Relaxed structures: P4/nmm ThOS(001) on Fd-3m Si(100)

1 cell of ThOS(001) on 1 of Si(100), with [010] along [011]; the film is strained by −3.2% and −3.2% in the plane and +3.3% along its normal. The learned potential PET-MAD placed the film on the substrate, for up to three pairs of terminations. DFT then relaxed up to 6 Å on each side of the interface, with the rest of the substrate held and the rest of the film rigid, and the same atoms of each slab alone.

The interface (2 H, 8 O, 8 S, 17 Si and 8 Th atoms), relaxed in r2SCAN+rVV10:
43
Lattice="3.8403 0 0 0 3.8403 0 0 0 64" pbc="T T F"
H 1.923 1.659 6.503
H 1.915 3.691 7.653
Si 1.92 2.223 7.877
Si 3.839 1.895 9.168
Si 0 3.818 10.524
Si 1.92 0.002 11.88
Si 1.92 1.92 13.235
Si 0 1.92 14.592
Si 0 0 15.95
Si 1.92 0 17.308
Si 1.92 1.92 18.666
Si 0 1.92 20.023
Si 0 0 21.381
Si 1.92 0 22.739
Si 1.92 1.92 24.097
Si 0.009 1.92 25.47
Si 0.008 3.84 26.838
Si 1.931 3.839 28.231
Si 2.59 1.919 29.445
S 1.458 1.921 31.391
Th 3.392 0.001 32.506
O 1.489 0 33.897
O 3.419 1.921 33.912
Th 1.495 1.92 35.322
S 3.418 0 36.446
S 1.498 1.921 38.355
Th 3.418 0.001 39.485
O 1.498 0.001 40.888
O 3.418 1.921 40.885
Th 1.498 1.921 42.291
S 3.418 0 43.42
S 1.498 1.921 45.328
Th 3.418 0.001 46.459
O 1.498 0.001 47.862
O 3.418 1.921 47.859
Th 1.498 1.921 49.264
S 3.418 0 50.394
S 1.498 1.921 52.302
Th 3.418 0.002 53.426
O 1.501 0.002 54.819
O 3.421 1.922 54.817
Th 1.497 1.92 56.203
S 3.416 0.002 57.381

The strained slab of P4/nmm ThOS(001) alone (8 O, 8 S and 8 Th atoms), relaxed in r2SCAN+rVV10:
24
Lattice="3.8403 0 0 0 3.8403 0 0 0 40.32" pbc="T T F"
S 1.637 1.918 7.091
Th 3.557 3.838 8.295
O 3.558 1.918 9.696
O 1.638 3.838 9.697
Th 1.637 1.918 11.092
S 3.558 3.838 12.233
S 1.637 1.918 14.141
Th 3.558 3.838 15.272
O 3.558 1.918 16.672
O 1.637 3.839 16.675
Th 1.637 1.918 18.077
S 3.558 3.838 19.206
S 1.637 1.918 21.114
Th 3.558 3.838 22.245
O 3.558 1.918 23.645
O 1.637 3.839 23.648
Th 1.637 1.918 25.051
S 3.558 3.838 26.18
S 1.637 1.918 28.088
Th 3.558 3.839 29.213
O 3.561 1.919 30.604
O 1.641 3.839 30.606
Th 1.636 1.917 31.989
S 3.556 3.839 33.168
